Relaxed structures from a DFT study of interstitial H near the interface of amorphous Al2O3 on amorphous InGa3Zn2O8

They can include metastable forms and reference structures, such as a clean host or a free molecule. Learned potentials proposed many of the starting structures, and made any amorphous part.

A periodic cell (Al52Ga30HIn10O158Zn20, net moment 1 μB), relaxed in HSE06:
271
Lattice="11 0 0 0 11 0 0 0 25.3497" pbc="T T T"
Ga 8.331 3.888 0.204
O 7.806 9.35 0.218
O 0.246 9.868 0.262
In 2.513 3.872 0.366
Zn 7.418 0.286 0.696
Zn 3.561 0.68 0.688
O 5.566 7.163 0.681
Ga 9.529 9.075 0.906
Ga 5.518 5.223 0.951
Ga 3.413 7.294 0.986
O 3.653 5.427 1.12
O 5.745 3.166 1.206
O 8.858 5.454 1.158
In 10.887 6.171 1.215
O 1.467 7.676 1.188
O 8.996 2.823 1.562
Zn 10.941 2.862 1.605
O 0.321 0.971 1.684
O 2.904 2.309 1.693
O 3.253 10.123 1.773
Zn 1.42 9.65 1.861
O 8.923 10.51 2.14
O 6.234 0.358 2.249
O 9.801 7.781 2.308
O 0.589 4.493 2.378
Ga 5.997 2.115 2.662
O 5.947 5.513 2.784
Zn 8.203 6.369 2.775
O 3.891 7.784 2.751
Ga 10.252 0.383 3.057
O 7.195 7.973 3.145
Zn 8.725 3.674 3.224
Ga 5.555 7.273 3.386
Ga 2.776 2.03 3.484
Ga 3.821 9.879 3.483
In 7.238 9.982 3.492
O 0.322 9.837 3.558
O 4.594 2.539 3.895
O 7.29 2.506 3.904
Zn 4.657 4.596 3.864
Ga 10.613 8.108 3.932
O 0.829 6.747 4.009
Ga 1.132 4.818 4.091
O 2.86 0.369 4.17
O 9.974 1.778 4.239
O 8.656 5.208 4.326
Zn 2.735 7.103 4.275
O 5.377 9.67 4.428
O 1.65 2.926 4.61
O 2.959 5.176 4.576
O 2.895 8.887 4.982
Zn 1.53 10.306 5.05
O 8.537 10.656 4.996
Ga 8.25 1.508 5.146
O 5.03 7.127 5.186
O 5.75 4.298 5.52
O 9.98 8.101 5.641
Ga 5.346 2.504 5.669
Zn 10.771 2.763 5.826
O 0.398 4.704 5.852
O 6.535 1.143 6.018
Ga 4.498 8.752 5.996
In 7.718 4.742 6.141
O 8.784 2.814 6.431
Zn 10.854 6.483 6.449
In 2.361 3.946 6.527
Zn 4.902 5.828 6.589
O 3.875 2.322 6.809
In 9.064 9.599 6.766
O 0.956 10.539 6.801
O 4.427 10.368 6.999
Ga 6.208 10.776 7.225
O 7.077 9.173 7.274
Zn 2.285 0.881 7.36
O 1.007 2.472 7.437
O 1.327 7.243 7.436
O 9.233 5.609 7.455
O 3.495 5.152 7.674
O 6.582 5.949 7.658
O 4.315 7.984 7.795
Ga 0.983 8.973 7.809
O 6.366 3.295 7.933
O 9.034 0.289 8.077
In 8.037 2.113 8.406
Ga 4.77 2.08 8.508
O 10.212 8.94 8.469
Zn 2.876 6.757 8.622
O 6.205 0.875 8.73
In 6.258 7.766 8.837
Ga 3.963 9.774 8.793
O 3.414 0.793 8.975
Ga 5.902 4.726 9.118
O 2.175 9.453 9.068
Ga 0.375 2.708 9.19
O 9.598 3.265 9.402
Zn 8.983 5.212 9.436
O 4.669 3.334 9.84
O 1.656 3.913 9.817
O 5.496 9.507 9.809
Ga 9.678 10.99 9.818
O 0.254 0.985 9.934
H 7.372 4.626 9.925
O 5.062 6.215 9.911
O 8 7.245 9.915
Ga 9.682 7.966 9.943
O 10.415 6.323 10.239
Zn 1.997 0.139 10.264
O 8.248 1.048 10.541
Zn 6.303 0.131 10.608
O 2.434 6.937 10.697
Ga 3.144 3.332 10.821
O 9.838 9.513 11.015
In 0.982 5.412 11.197
O 2.998 9.91 11.392
O 2.498 1.792 11.594
Ga 4.326 6.44 11.634
In 9.16 2.585 11.674
Zn 7.753 6.338 11.752
O 10.982 3.568 11.945
O 3.456 4.725 12.031
Ga 2.265 8.389 11.957
O 5.372 1.028 12.065
O 8.282 4.504 12.168
O 6.007 6.993 12.33
Zn 3.685 0.252 12.561
Ga 1.091 1.565 12.823
O 10.299 1.133 12.874
O 8.468 7.87 12.936
Ga 9.855 9.097 12.868
O 3.501 7.505 13.031
O 0.643 8.319 12.971
O 0.665 5.646 13.275
Ga 6.2 1.9 13.405
Ga 6.695 8.27 13.51
O 1.968 0.102 13.557
O 8.039 2.155 13.62
O 6.003 3.714 13.632
Al 0.052 4.066 13.663
Zn 4.137 4.221 13.741
Al 7.847 4.107 13.835
O 6.575 10.059 13.779
O 1.272 2.877 14.079
Al 0.737 7.06 14.265
O 9.735 10.032 14.443
Ga 9.466 0.96 14.607
O 9.569 4.055 14.607
O 7.518 5.623 14.786
Al 3.755 7.517 14.851
O 4.229 5.728 15.042
O 5.532 1.39 15.107
O 5.801 7.629 15.089
O 3.393 9.323 15.113
Al 2.038 10.499 15.179
O 2.104 6.794 15.285
O 10.351 7.293 15.295
Al 6.489 10.867 15.31
O 3.318 3.453 15.485
Al 5.904 5.809 15.626
Al 8.797 6.505 15.73
Al 1.473 2.534 15.848
O 8.083 0.397 15.901
O 10.566 1.917 15.91
Al 2.582 5.137 15.896
Al 9.993 9 15.942
O 2.328 0.99 16.059
O 8.317 8.225 16.103
O 0.71 9.668 16.053
Al 4.813 2.72 16.16
O 0.889 4.291 16.151
Al 9.889 3.589 16.402
O 5.87 4.136 16.462
O 5.779 9.821 16.513
Al 6.639 8.232 16.729
Al 4.113 9.381 16.746
O 9.048 5.197 16.929
O 8.168 2.885 16.951
O 4.105 7.668 17.008
O 6.747 6.388 17.169
Al 7.385 4.428 17.353
Al 8.054 1.227 17.475
O 2.716 5.325 17.636
O 2.95 10.22 17.644
O 4.397 1.967 17.659
O 1.626 2.54 17.822
Al 1.203 9.632 17.786
Al 2.767 1.048 17.924
O 10.273 9.117 18.11
O 10.385 3.473 18.226
Al 1.25 4.359 18.224
Al 2.953 6.996 18.159
O 1.488 7.969 18.245
O 6.626 0.626 18.326
O 9.447 0.82 18.484
O 6.922 8.547 18.46
O 0.968 0.206 18.608
Al 0.012 1.815 18.557
O 0.196 5.75 18.573
Al 7.33 6.844 18.927
Al 9.551 5.07 18.956
Al 10.833 7.445 18.955
O 7.585 4.791 19.075
O 9.073 6.874 19.092
Al 5.23 1.561 19.203
Al 9.545 10.252 19.339
Al 6.464 10.072 19.382
O 4.809 9.363 19.65
O 3.503 0.941 19.662
O 3.549 6.822 19.79
O 1.938 4.268 20.033
O 6.049 2.917 20.127
O 6.045 6.449 20.09
O 8.048 10.076 20.22
O 0.541 1.888 20.277
Al 1.052 0.145 20.49
Al 6.223 4.707 20.51
O 5.815 0.47 20.619
Al 4.986 7.839 20.642
O 2.182 9.749 20.595
O 9.855 4.704 20.679
O 0.268 7.494 20.675
Al 3.858 10.475 20.669
Al 3.01 5.49 20.79
O 10.512 10.312 20.779
Al 1.384 3.058 21.21
O 4.435 4.588 21.369
Al 6.65 1.827 21.473
Al 0.128 5.822 21.524
Al 1.808 8.143 21.526
O 6.325 8.594 21.611
O 1.886 6.249 21.917
O 3.663 8.218 21.888
Al 7.684 9.572 21.881
O 8.321 2.339 21.981
O 7.251 4.87 22.027
Al 8.938 4.215 22.139
O 2.745 2.439 22.231
O 1.075 0.372 22.291
O 0.503 3.998 22.383
O 3.993 10.944 22.473
Al 4.199 3.368 22.63
Al 10.695 10.152 22.588
O 9.163 9.044 22.716
O 5.686 2.434 22.839
O 9.861 6.025 22.765
O 7.181 0.083 22.861
Al 2.549 0.818 23.031
O 0.877 8.8 23.037
Al 6.618 5.752 23.434
O 5.054 6.388 23.409
Al 8.499 1.341 23.462
Al 9.296 7.459 23.53
Al 4.256 7.903 23.484
Al 5.445 10.801 23.513
O 10.004 0.46 23.869
O 9.305 3.77 23.933
Al 0.069 3.964 24.046
O 7.628 7.092 24.026
O 5.42 9.14 24.139
O 4.08 3.452 24.394
O 2.926 7.996 24.646
O 2.149 0.537 24.69
Al 5.74 2.584 24.763
O 6.653 4.557 24.816
Al 1.094 8.358 24.775
O 5.171 0.84 24.921
O 7.556 1.904 24.865
O 0.568 2.58 25.025
O 0.93 5.131 25.03
O 10.296 7.685 24.985
Al 6.61 8.172 25.037
Al 0.425 0.729 25.182

A periodic cell (Al52Ga30In10O158Zn20), relaxed in r2SCAN:
270
Lattice="11 0 0 0 11 0 0 0 25.3497" pbc="T T T"
Ga 8.349 3.893 0.229
O 7.838 9.373 0.225
O 0.261 9.895 0.271
In 2.494 3.891 0.429
Zn 7.505 0.319 0.721
Zn 3.589 0.681 0.686
O 5.591 7.184 0.736
Ga 9.558 9.085 0.921
Ga 5.523 5.217 0.955
Ga 3.421 7.326 0.988
O 5.768 3.167 1.222
O 3.665 5.455 1.153
O 8.923 5.452 1.171
O 1.493 7.716 1.19
In 10.955 6.183 1.255
O 8.985 2.811 1.599
O 0.354 0.982 1.725
O 2.974 2.29 1.69
Zn 10.923 2.863 1.666
O 3.29 10.104 1.734
Zn 1.443 9.695 1.869
O 8.955 10.542 2.145
O 6.239 0.338 2.211
O 0.768 4.45 2.323
O 9.834 7.792 2.323
Ga 6.013 2.088 2.66
O 5.991 5.491 2.783
Zn 8.271 6.378 2.79
O 3.909 7.805 2.762
Ga 10.282 0.385 3.11
O 7.238 7.984 3.112
Zn 8.695 3.674 3.26
Ga 5.599 7.267 3.303
Ga 2.815 2.003 3.473
Ga 3.852 9.855 3.456
In 7.264 9.997 3.491
O 0.363 9.835 3.562
O 7.304 2.448 3.919
O 4.629 2.52 3.917
Zn 4.735 4.562 3.875
O 0.901 6.701 3.863
Ga 10.693 8.083 3.938
O 2.879 0.337 4.146
Ga 1.23 4.789 4.078
O 10.011 1.811 4.269
O 8.697 5.216 4.327
Zn 2.765 7.104 4.282
O 5.4 9.741 4.436
O 1.724 2.917 4.601
O 3.063 5.186 4.659
O 2.917 8.875 5.002
O 8.595 10.657 4.989
O 5.121 7.19 5.131
Zn 1.561 10.307 5.065
Ga 8.293 1.509 5.19
O 5.834 4.277 5.549
Ga 5.4 2.486 5.682
O 10.123 8.105 5.657
Zn 10.759 2.835 5.849
O 0.511 4.702 5.832
Ga 4.545 8.779 5.985
O 6.596 1.149 6.102
In 7.8 4.86 6.24
Zn 4.888 5.868 6.426
O 8.798 2.819 6.475
In 2.421 3.916 6.546
Zn 10.802 6.396 6.552
O 3.913 2.307 6.829
In 9.102 9.564 6.752
O 0.932 10.51 6.802
O 4.467 10.364 7.015
O 7.103 9.122 7.263
Ga 6.258 10.739 7.263
Zn 2.253 0.844 7.373
O 1.016 2.458 7.438
O 9.241 5.718 7.41
O 1.379 7.169 7.407
O 3.651 5.113 7.75
O 6.42 5.921 7.681
O 4.311 7.967 7.79
Ga 0.984 8.903 7.763
O 8.992 0.268 8.074
O 6.325 3.322 8.113
In 8.007 2.121 8.425
O 10.228 8.917 8.473
Ga 4.754 1.992 8.557
Zn 2.871 6.806 8.655
O 6.204 0.833 8.771
Ga 5.311 4.752 8.827
In 6.283 7.703 8.838
Ga 3.97 9.726 8.8
O 3.387 0.72 8.972
O 2.165 9.385 9.046
Ga 0.34 2.698 9.174
Zn 9.314 5.279 9.218
O 9.567 3.305 9.438
O 4.509 3.286 9.836
O 1.595 3.917 9.806
O 5.519 9.454 9.82
Ga 9.635 10.978 9.814
O 0.218 0.973 9.919
O 8.03 7.119 9.905
Ga 9.673 7.954 9.946
O 5.065 6.179 9.978
Zn 1.942 0.074 10.227
O 10.524 6.379 10.268
O 8.224 1.053 10.546
Zn 6.312 0.081 10.637
O 2.464 6.931 10.7
Ga 3.03 3.28 10.853
O 9.782 9.508 11.012
In 1.011 5.394 11.277
O 3.013 9.887 11.345
O 2.429 1.71 11.555
In 9.162 2.613 11.668
Zn 7.71 6.319 11.713
Ga 4.287 6.433 11.662
Ga 2.244 8.394 11.947
O 5.328 1.015 12.039
O 10.967 3.598 12.031
O 3.352 4.701 12.042
O 8.152 4.476 12.074
O 5.978 6.984 12.34
Zn 3.652 0.232 12.54
O 10.243 1.078 12.836
Ga 1.031 1.489 12.789
O 8.451 7.845 12.935
Ga 9.823 9.097 12.865
O 3.462 7.508 13.047
O 0.619 8.322 12.957
O 0.726 5.644 13.341
Ga 6.159 1.897 13.377
O 1.93 0.024 13.518
Ga 6.679 8.261 13.504
O 7.999 2.157 13.604
O 5.942 3.711 13.619
Zn 4.073 4.193 13.735
Al 0.124 4.066 13.804
Al 7.801 4.112 13.785
O 6.562 10.057 13.758
O 1.315 2.774 14.028
Al 0.739 7.092 14.28
O 9.707 10.026 14.446
Ga 9.427 0.955 14.586
O 9.517 4.056 14.563
O 7.479 5.626 14.753
Al 3.745 7.531 14.858
O 4.187 5.724 15.024
O 5.5 1.385 15.092
O 5.767 7.63 15.086
O 3.395 9.335 15.123
Al 2.023 10.485 15.16
O 2.09 6.855 15.333
O 10.338 7.301 15.292
Al 6.464 10.866 15.292
O 3.284 3.45 15.492
Al 5.87 5.803 15.608
Al 8.78 6.502 15.683
Al 1.484 2.524 15.805
O 8.056 0.398 15.893
O 10.541 1.921 15.882
O 0.821 4.301 15.894
Al 2.524 5.151 15.858
Al 9.968 9.002 15.95
O 2.316 0.972 16.048
O 0.698 9.664 16.047
Al 4.793 2.719 16.145
O 8.289 8.218 16.086
Al 9.852 3.597 16.363
O 5.844 4.135 16.451
O 5.769 9.825 16.511
Al 6.617 8.228 16.723
Al 4.105 9.388 16.762
O 8.147 2.894 16.944
O 9.027 5.209 16.904
O 4.102 7.67 17.024
O 6.715 6.382 17.165
Al 7.36 4.442 17.344
Al 8.032 1.234 17.463
O 2.644 5.311 17.606
O 4.379 1.972 17.652
O 2.945 10.224 17.667
O 1.612 2.585 17.77
Al 1.195 9.642 17.779
Al 2.751 1.056 17.913
Al 2.926 6.987 18.143
O 10.254 9.134 18.105
O 10.387 3.495 18.191
O 1.47 7.976 18.241
O 6.607 0.638 18.323
Al 1.26 4.354 18.332
O 9.429 0.835 18.477
Al 10.992 1.827 18.529
O 6.916 8.556 18.453
O 0.964 0.234 18.582
O 0.193 5.752 18.585
Al 9.536 5.076 18.948
Al 7.319 6.851 18.918
Al 10.821 7.456 18.954
O 7.583 4.796 19.07
O 9.065 6.883 19.082
Al 5.211 1.583 19.203
Al 9.527 10.267 19.341
Al 6.453 10.084 19.37
O 4.801 9.371 19.647
O 3.473 0.969 19.667
O 3.532 6.811 19.774
O 6.04 2.93 20.13
O 1.955 4.259 20.064
O 6.034 6.456 20.083
O 0.54 1.917 20.249
O 8.032 10.089 20.224
Al 1.058 0.17 20.476
Al 6.221 4.717 20.52
O 5.786 0.481 20.617
Al 4.978 7.845 20.631
O 2.182 9.764 20.59
O 9.854 4.714 20.673
O 0.256 7.516 20.676
Al 3.861 10.5 20.668
Al 3.012 5.506 20.818
O 10.512 10.34 20.771
Al 1.379 3.047 21.244
O 4.44 4.613 21.392
Al 6.639 1.832 21.482
Al 0.112 5.843 21.531
Al 1.803 8.163 21.528
O 6.318 8.586 21.622
O 1.869 6.26 21.925
O 3.663 8.201 21.884
Al 7.679 9.573 21.888
O 8.32 2.349 21.977
O 7.256 4.887 22.031
Al 8.943 4.219 22.145
O 1.081 0.414 22.276
O 2.756 2.459 22.255
O 0.482 3.994 22.394
O 3.993 10.94 22.482
Al 10.697 10.182 22.588
Al 4.199 3.404 22.669
O 9.168 9.059 22.718
O 5.69 2.465 22.85
O 9.848 6.042 22.768
O 7.175 0.099 22.854
Al 2.557 0.831 23.044
O 0.888 8.835 23.035
Al 8.506 1.355 23.465
Al 6.635 5.764 23.451
O 5.059 6.383 23.451
Al 4.271 7.907 23.482
Al 5.447 10.8 23.529
Al 9.302 7.477 23.551
O 10.014 0.479 23.874
O 9.306 3.777 23.945
Al 0.073 3.982 24.069
O 7.635 7.108 24.052
O 5.434 9.141 24.153
O 4.087 3.484 24.434
O 2.938 8.011 24.634
O 2.151 0.552 24.701
Al 5.745 2.595 24.779
O 6.674 4.569 24.833
Al 1.108 8.382 24.776
O 5.168 0.859 24.911
O 7.569 1.915 24.874
O 0.949 5.176 25.008
O 10.318 7.701 24.992
O 0.561 2.602 25.065
Al 6.628 8.193 25.074
Al 0.435 0.752 25.211
